Relaxed structures: amorphous Al38In26Sn24Zn12 oxide

A learned potential made each cell by melting and quenching, and DFT then relaxed it at 0 K.

A cell of the glass, with its volume free (Al14In10O59Sn9Zn5), relaxed in r2SCAN+rVV10:
97
Lattice="10.6004 0 0 0 10.6004 0 0 0 10.6004" pbc="T T T"
O 5.169 10.246 0.031
O 10.411 0.289 0.415
Al 7.014 9.701 0.445
O 8.782 2.564 0.467
O 0.268 7.677 0.471
O 8.627 8.78 0.61
O 9.772 5.152 0.836
Al 7.05 2.338 0.971
Sn 1.038 4.581 1.162
O 7.556 0.62 1.29
O 2.66 8.382 1.296
O 4.524 6.105 1.392
Sn 9.238 7.048 1.413
Al 9.296 1.121 1.461
Al 3.081 2.177 1.626
O 6.233 8.756 1.754
In 4.28 9.553 1.755
O 1.416 2.784 1.924
O 7.713 6.065 2.288
O 6.998 3.307 2.432
O 4.089 3.375 2.352
O 3.482 0.746 2.613
O 1.647 5.771 2.682
In 5.833 6.962 2.708
Zn 3.513 5.159 2.754
O 9.606 1.689 3.072
Al 8.042 4.531 3.152
In 2.064 7.922 3.186
O 10.039 7.253 3.289
O 9.781 4.291 3.365
O 4.187 8.343 3.57
In 5.443 3.363 3.976
O 1.584 9.761 4.005
Al 0.012 2.739 4.089
O 9.22 9.945 4.092
O 4.863 5.445 4.199
Sn 0.278 5.671 4.397
Zn 8.596 8.137 4.361
Sn 2.794 0.779 4.494
O 6.778 7.617 4.536
O 1.325 3.927 4.612
In 8.27 1.031 4.821
O 7.335 4.618 4.799
O 6.411 1.847 4.953
O 1.647 6.994 5.019
O 0.992 1.343 5.178
O 3.635 2.576 5.18
In 5.351 9.014 5.197
Sn 0.177 9.886 5.469
O 9.57 2.634 5.572
O 4.098 10.54 5.653
Al 2.465 3.685 5.92
In 6.12 6.09 5.884
O 9.793 5.573 6.053
O 9.532 8.378 6.095
O 6.817 10.158 6.243
Zn 5.383 1.178 6.438
Zn 8.524 4.098 6.355
O 9.459 0.38 6.722
O 3.17 5.053 6.827
In 2.69 7.234 6.794
O 4.725 7.694 6.751
O 1.646 9.21 6.781
Al 10.482 2.022 7.161
O 1.348 3.306 7.263
O 7.436 7.345 7.415
O 6.567 4.818 7.512
Sn 8.171 9.371 7.508
In 9.984 6.978 7.584
O 9.186 3.019 8.039
O 4.958 1.972 8.096
O 0.95 0.976 8.233
O 1.29 6.475 8.191
Al 1.976 10.144 8.244
O 3.725 10.349 8.493
Sn 2.094 4.663 8.628
Al 7.219 6.102 8.745
O 9.649 8.801 8.694
In 5.1 8.694 8.775
Sn 5.715 3.578 8.929
O 8.977 5.879 9.007
O 6.984 9.679 9.136
O 4.065 4.591 9.407
O 3.471 7.486 9.397
Al 4.466 0.986 9.641
O 5.905 6.837 9.646
O 1.424 9.245 9.629
Sn 9.193 4.012 9.758
O 0.735 3.606 9.905
O 7.169 4.468 9.955
Zn 1.094 1.501 10.109
Al 4.34 6.173 10.276
Al 10.297 9.237 10.29
Al 1.959 7.702 10.388
O 3.038 1.65 10.543
O 5.696 2.227 10.47
O 2.17 5.744 10.552

A cell of the glass, with its volume free (Al16In10O63Sn10Zn4), relaxed in r2SCAN+rVV10:
103
Lattice="10.8213 0 0 0 10.8213 0 0 0 10.8213" pbc="T T T"
O 1.471 6.753 0.12
O 2.238 2.17 0.327
O 9.213 2.616 0.335
O 6.557 3.47 0.304
O 0.622 4.141 0.272
O 6.642 0.622 0.392
Zn 6.671 7.861 0.515
O 9.072 5.376 0.708
Sn 9.837 9.246 0.733
O 6.272 6.028 0.896
Al 5.57 10.308 1.15
O 3.416 4.9 1.217
O 3.345 8.124 1.341
Al 10.064 3.759 1.356
O 4.035 0.311 1.507
In 7.748 1.884 1.57
O 0.702 9.116 1.632
O 9.076 0.044 1.748
O 8.484 7.986 1.671
Al 1.552 7.609 1.766
Sn 2.165 3.441 1.981
In 5.432 4.433 2.004
O 6.101 8.955 2.2
Al 9.148 6.161 2.385
O 0.325 2.727 2.54
O 0.053 6.588 2.561
O 3.992 2.906 2.724
O 6.782 3.129 2.908
O 9.334 4.386 2.889
Al 4.098 1.171 3.099
In 4.34 7.779 3.225
Al 7.565 8.408 3.237
O 2.387 7.163 3.29
Al 9.4 0.19 3.456
O 5.76 0.73 3.581
O 7.993 6.67 3.656
O 8.717 1.803 3.806
O 1.961 4.401 3.766
O 5.161 5.784 3.791
O 2.736 0.994 4.071
O 8.506 9.621 4.115
Sn 1.056 6.212 4.345
Al 6.793 2.101 4.369
Sn 10.15 3.246 4.407
O 0.007 10.817 4.403
O 6.344 8.257 4.656
O 3.932 9.206 4.703
In 3.783 4.382 4.842
Al 1.416 0.77 5.097
O 5.523 3.07 5.202
Sn 6.759 6.364 5.246
In 5.885 10.224 5.245
O 10.446 5.125 5.259
Zn 10.007 9.277 5.338
O 0.436 7.827 5.362
O 7.239 0.969 5.746
O 0.713 2.282 5.715
O 2.45 5.976 5.844
O 7.385 4.649 6.102
O 9.349 3.201 6.386
O 5.211 6.01 6.531
Sn 3.258 9.351 6.534
O 1.741 10.675 6.581
O 8.239 7.029 6.703
O 4.588 0.065 6.763
O 3.706 3.704 6.878
Sn 9.228 5.175 6.961
Sn 5.734 3.732 7.088
Al 0.551 7.785 7.089
Al 10.687 2.361 7.349
Al 7.792 1.058 7.398
O 10.227 9.139 7.365
In 2.033 4.843 7.453
O 4.816 8.562 7.704
O 0.08 6.287 7.843
O 2.024 8.383 7.818
O 9.429 1.247 7.947
O 6.642 2.232 8.133
O 7.356 10.249 8.076
O 0.422 3.803 8.256
In 8.481 8.466 8.341
Sn 5.301 6.769 8.37
In 0.939 10.293 8.589
In 5.37 10.431 8.662
O 5.835 4.848 8.847
O 0.961 1.587 8.856
O 8.835 4.967 8.943
O 2.613 4.466 9.42
O 6.972 7.274 9.409
O 4.336 1.159 9.596
O 3.852 6.952 9.749
Al 1.421 3.118 9.758
Zn 9.782 1.389 9.884
Zn 5.873 2.164 9.988
In 10.54 5.969 10.002
O 9.607 7.864 10.017
O 2.58 10.002 10.042
O 10.211 10.394 9.993
Sn 7.366 5.112 10.283
Al 3.538 8.568 10.514
O 5.21 9.273 10.519
Al 2.88 5.725 10.604
Al 3.15 0.706 10.806

A cell of the glass, with its volume free (Al14In10O59Sn9Zn5), relaxed in r2SCAN+rVV10:
97
Lattice="10.5372 0 0 0 10.5372 0 0 0 10.5372" pbc="T T T"
O 7.662 7.405 0.108
O 4.832 8.538 0.081
O 7.616 0.175 0.286
In 3.573 1.97 0.327
O 1.526 3.018 0.329
Zn 3.513 7.195 0.386
In 6.672 4.599 0.677
O 8.729 4.711 0.708
O 0.81 5.721 0.841
In 6.636 8.924 1.012
O 0.043 10.279 0.954
O 2.011 8.273 1.116
O 4.936 3.449 1.161
Al 9.009 0.37 1.353
O 9.371 2.068 1.458
O 9.988 7.54 1.763
O 3.316 0.82 2.031
In 0.676 2.786 2.234
O 5.84 5.871 2.192
Al 1.232 6.98 2.205
In 1.668 10.124 2.251
Sn 4.113 4.753 2.427
O 3.051 6.41 2.404
O 8.224 9.718 2.524
O 5.643 9.336 2.758
O 2.754 3.344 3.034
Al 9.071 8.197 3.11
O 0.958 1.111 3.515
O 5.735 1.728 3.612
O 2.06 8.587 3.554
O 7.565 4.229 3.688
In 4.081 8.366 3.67
Sn 3.77 1.682 3.828
O 10.401 3.829 3.769
Sn 6.777 0.093 3.882
O 0.719 6.637 3.978
O 8.003 7.227 4.007
O 8.508 1.244 4.164
Sn 6.615 5.873 4.243
O 10.151 9.067 4.173
O 4.904 4.473 4.279
O 3.765 10.372 4.631
Al 0.465 5.133 4.747
O 5.025 7.006 4.83
Sn 10.256 0.394 4.949
Sn 8.705 3.211 4.852
Al 1.032 8.245 5.01
O 6.476 9.713 5.545
O 3.391 2.46 5.692
Sn 3.807 4.478 5.872
O 1.825 4.881 5.878
O 1.233 10.001 5.863
O 9.733 4.843 5.99
O 10.115 2.104 6.057
O 2.887 8.145 6.124
Al 2.946 9.952 6.107
O 6.906 5.751 6.316
O 0.17 7.64 6.546
O 7.812 2.737 6.649
O 9.082 10.295 6.565
Zn 4.825 7.465 6.668
Zn 8.771 6.418 6.769
Al 7.136 9.586 7.122
In 0.477 3.63 7.289
O 4.972 3.599 7.289
O 3.775 0.285 7.424
Al 8.802 1.401 7.374
Al 3.594 2.116 7.522
O 3.778 5.835 7.468
O 8.177 8.219 7.628
Al 9.853 8.868 7.63
O 1.797 2.083 7.714
In 1.823 6.811 7.663
In 7.051 4.228 7.854
O 5.651 8.678 7.956
O 7.351 0.537 8.123
O 0.159 10.155 8.518
O 8.563 5.609 8.631
O 9.899 2.141 8.728
O 1.108 5.041 8.66
Al 0.963 1.135 8.909
Al 4.3 4.706 8.869
Zn 6.936 7.108 8.854
O 2.709 8.228 8.952
O 3.652 3.053 9.111
O 10.376 7.628 9.145
Sn 4.136 9.674 9.101
O 5.889 5.377 9.321
Al 6.763 1.163 9.653
O 7.164 2.88 9.699
O 2.34 0.364 9.863
O 5.089 0.739 9.877
In 1.011 9.049 10.072
O 3.335 5.399 10.247
Zn 9.092 3.017 10.335
Al 1.714 4.69 10.283
Sn 9.465 6.428 10.527

A cell of the glass, with its volume free (Al15In11O62Sn9Zn5), relaxed in r2SCAN+rVV10:
102
Lattice="10.6142 0 0 0 10.6142 0 0 0 10.6142" pbc="T T T"
Al 7.214 3.132 0.017
O 0.38 2.538 0.338
O 5.467 2.948 0.273
Al 2.163 8.008 0.311
O 0.782 5.307 0.375
O 2.6 9.696 0.418
In 1.172 0.589 0.514
O 8.562 9.189 0.522
Al 8.656 0.415 0.76
O 8.811 6.501 0.806
O 3.124 1.709 1.051
O 5.627 5.718 1.102
O 8.303 3.529 1.418
Sn 6.713 8.896 1.368
Sn 9.916 7.977 1.645
Sn 4.02 10.513 1.634
Al 9.944 2.88 1.686
O 3.288 4.913 1.847
O 7.245 0.16 1.932
In 7.497 5.397 1.982
O 2.176 7.48 2.024
O 4.807 8.715 1.958
O 9.558 1.185 2.156
In 4.372 3.18 2.231
Sn 1.395 5.432 2.249
O 0.537 9.627 2.172
In 4.414 6.662 2.583
O 6.898 7.367 2.615
O 0.118 3.847 2.916
O 5.029 1.078 2.977
O 10.477 6.599 3.001
O 6.238 3.548 3.256
O 8.901 8.824 3.273
O 2.825 10.326 3.282
Al 2.043 8.711 3.406
In 7.045 1.477 3.683
Sn 10.113 10.475 3.753
O 3.201 2.694 3.952
O 7.95 5.796 4.136
O 1.85 5.328 4.183
O 3.374 7.659 4.2
Al 7.732 7.772 4.158
In 9.944 5.142 4.521
O 4.894 5.598 4.503
Zn 1.444 3.072 4.571
O 0.808 9.087 4.649
Sn 3.799 0.932 4.693
O 0.245 1.434 4.715
O 6.318 8.8 4.669
O 8.531 0.456 4.975
O 8.07 3.032 5.084
Sn 6.54 4.476 5.07
Al 3.201 5.742 5.212
O 5.823 0.976 5.48
Sn 4.712 8.26 5.71
Al 9.573 2.168 5.805
O 8.504 8.007 5.831
O 0.027 3.676 5.887
O 3.623 9.898 5.855
Zn 7.403 9.886 6.099
O 10.607 6.158 6.211
In 0.008 8.125 6.242
O 2.834 1.688 6.413
O 2.506 4.497 6.38
O 5.13 3.461 6.509
O 3.644 6.829 6.541
O 7.148 5.535 6.692
Al 5.822 1.872 6.975
Al 3.422 3.231 7.069
Al 0.913 4.975 7.133
Al 7.638 7.156 7.177
O 6.186 8.228 7.213
O 9.662 1.644 7.525
In 2.475 10.4 7.597
O 0.575 9.4 7.691
O 7.09 2.505 7.927
O 4.805 0.963 8.107
O 7.653 10.272 8.101
Zn 6.361 4.565 8.215
O 1.832 6.134 8.286
Al 3.433 6.914 8.323
O 3.665 8.766 8.301
O 8.881 7.217 8.447
Al 8.24 1.299 8.493
O 0.166 4.198 8.565
O 4.997 5.907 8.683
O 3.35 3.458 8.843
In 5.587 9.566 8.824
Zn 0.331 2.259 8.935
O 2.084 1.113 9.164
In 9.694 9.029 9.159
O 7.654 4.546 9.683
Zn 2.037 4.722 9.682
In 9.57 5.53 9.73
Sn 4.063 1.826 9.83
O 9.997 0.259 10.051
O 7.926 1.58 10.228
O 3.426 7.005 10.25
O 6.168 8.062 10.217
Al 5.179 6.574 10.271
O 0.425 8.015 10.522
O 5.126 0.146 10.556

A cell of the glass, with its volume free (Al16In10O63Sn10Zn4), relaxed in r2SCAN+rVV10:
103
Lattice="10.6437 0 0 0 10.6437 0 0 0 10.6437" pbc="T T T"
Al 3.151 7.41 0.115
O 6.627 10.418 0.114
Al 8.436 10.119 0.247
O 6.366 7.404 0.253
O 4.203 5.99 0.395
Al 0.517 5.543 0.507
Sn 8.471 7.031 0.537
Zn 3.336 4.247 0.633
O 10.005 0.265 0.847
O 1.69 6.8 0.948
O 3.929 0.19 1.038
Sn 7.102 3.552 1.07
Al 5.621 0.488 1.416
In 10.367 2.446 1.413
O 8.457 8.865 1.529
O 3.747 8.209 1.696
O 1.445 9.406 1.658
O 10.009 6.648 1.784
O 5.909 2.15 1.88
O 0.404 4.348 1.87
O 3.236 3.222 2.208
O 6.23 4.933 2.186
In 5.213 6.913 2.235
O 8.562 2.892 2.264
Al 0.846 7.671 2.29
Al 3.097 9.733 2.26
Al 0.004 10.301 2.498
O 0.744 1.304 2.823
O 6.048 10.186 2.797
O 7.008 7.267 3.115
In 4.938 3.886 3.377
O 9.051 10.621 3.408
O 0.146 8.798 3.487
Sn 7.7 9.125 3.525
O 3.219 0.291 3.605
Al 0.266 4.894 3.573
O 4.018 5.804 3.554
Sn 2.349 2.179 3.692
Zn 8.4 1.716 3.787
O 1.113 6.491 3.867
Zn 5.25 0.62 4.262
O 1.31 3.745 4.447
O 2.956 8.612 4.35
O 9.433 4.746 4.505
In 7.845 6.01 4.56
O 4.164 2.534 4.671
O 8.785 7.836 4.88
O 6.33 4.525 4.981
Sn 3.016 6.666 5.004
O 6.907 1.476 5.073
O 6.53 9.326 5.133
Sn 0.023 7.992 5.324
O 9.558 1.968 5.462
Sn 2.694 10.158 5.617
O 1.974 1.451 5.699
O 0.61 9.887 5.896
O 4.786 7.264 5.994
In 7.594 3.153 6.136
O 4.567 0.314 6.176
Al 10.088 0.511 6.338
In 0.401 3.249 6.309
O 3.444 5.107 6.392
O 1.688 7.452 6.378
Sn 6.731 10.508 6.633
In 3.718 2.377 6.729
Sn 5.51 5.475 6.693
O 7.557 5.846 6.768
O 8.771 10.062 6.854
O 0.399 5.125 7.13
O 5.566 3.502 7.31
O 10.117 7.778 7.493
O 2.712 9.518 7.668
O 10.499 1.395 7.836
O 7.246 1.486 7.769
O 2.106 3.2 7.821
O 8.795 3.566 7.783
In 4.328 8.087 7.829
Zn 2.146 5.339 7.963
In 9.266 5.683 7.989
Al 1.293 8.256 8.031
O 6.093 9.293 8.134
Al 9.313 9.196 8.349
O 5.344 6.264 8.54
O 4.326 1.473 8.703
Al 8.896 2.037 8.768
Sn 5.95 2.488 9.005
O 2.404 7.149 8.967
O 0.38 9.448 9.061
O 8.961 0.233 9.332
Al 1.326 2.845 9.346
Al 0.11 0.46 9.702
O 8.244 8.549 9.661
In 3.334 10.607 9.675
O 1.717 1.198 9.945
O 9.936 6.109 9.938
O 4.301 8.711 9.882
Al 6.229 8.888 9.872
O 10.284 2.539 9.961
O 7.623 2.425 10.103
O 1.678 4.384 10.177
Al 5.763 5.732 10.17
O 5.325 3.893 10.286
O 7.528 5.254 10.555

A cell of the glass, with its volume free (Al14In10O59Sn9Zn5), relaxed in r2SCAN+rVV10:
97
Lattice="10.7823 0 0 0 10.7823 0 0 0 10.7823" pbc="T T T"
Al 2.72 10.21 0.142
O 2.631 1.228 0.174
O 9.481 1.886 0.173
O 1.31 3.731 0.3
O 7.921 4.082 0.316
Zn 4.048 6.324 0.275
In 6.152 0.483 0.602
O 4.335 10.176 0.833
O 5.192 2.274 0.97
Zn 6.038 3.998 1.12
Al 9.133 5.157 1.07
O 1.695 9.124 1.161
O 6.657 9.177 1.266
Al 3.567 2.114 1.479
O 0.548 1.275 1.828
O 4.329 7.436 1.754
O 9.632 9.87 1.829
Al 5.023 9.006 1.942
Sn 9.323 1.059 2.005
O 3.169 3.739 2.106
Al 1.363 4.281 2.087
O 10.229 4.329 2.137
O 8.205 6.265 2.071
O 7.378 0.972 2.24
O 1.529 6.057 2.312
In 8.234 8.408 2.374
O 3.101 1.16 2.936
O 5.857 4.826 2.88
In 0.673 9.529 2.869
Zn 3.399 6.54 3.076
Al 1.459 1.612 3.339
Al 7.219 5.726 3.474
O 1.142 3.267 3.63
O 10.135 7.918 3.626
O 4.95 9.628 3.605
Al 0.767 6.795 3.7
O 9.15 1.88 3.872
In 4.392 3.794 4.046
O 7.097 7.419 4.026
O 1.972 8.086 4.048
O 5.618 2.008 4.067
O 0.804 0.27 4.218
In 9.971 3.838 4.185
Sn 7.332 1.108 4.449
O 7.946 9.875 4.386
O 3.439 5.551 4.626
O 8.087 4.74 4.676
In 4.115 0.646 4.792
O 0.356 5.677 4.896
Sn 6.164 8.887 5.064
In 9.171 8.247 5.54
Al 2.849 8.36 5.534
O 3.396 2.501 5.554
O 4.586 7.997 5.868
O 5.936 10.776 5.91
O 2.883 10.081 6.032
Zn 1.038 10.748 6.066
O 7.576 1.976 6.348
O 10.234 3.743 6.317
O 5.354 4.399 6.31
Al 10.74 5.432 6.529
Zn 3.85 5.92 6.485
In 7.444 4.097 6.592
O 7.333 8.251 6.617
O 10.667 9.196 6.581
O 9.408 6.559 6.807
Al 4.161 3.211 6.993
O 2.469 7.365 6.953
O 10.558 0.928 7.172
Al 10.308 2.583 7.614
Sn 6.496 0.917 7.796
O 3.164 4.426 7.84
O 4.937 2.042 7.958
In 3.791 8.661 8.022
O 0.362 5.489 8.24
O 7.581 5.269 8.313
Sn 10.17 10.08 8.333
O 8.148 10.258 8.334
O 8.875 2.99 8.478
Sn 6.891 8.664 8.501
O 5.325 7.279 8.622
O 5.457 10.028 8.581
O 0.909 2.768 8.745
Sn 9.329 6.418 8.849
O 10.245 8.242 9.201
Sn 1.794 4.553 9.261
Al 6.361 6.013 9.337
O 2.584 9.117 9.555
O 7.008 1.457 9.745
O 7.659 7.315 9.747
O 0.447 10.759 9.851
Al 8.219 2.714 10.03
O 2.4 6.236 10.146
O 5.403 5.185 10.48
In 1.061 7.779 10.453
Sn 0.724 1.815 10.565
O 10.095 6.038 10.66
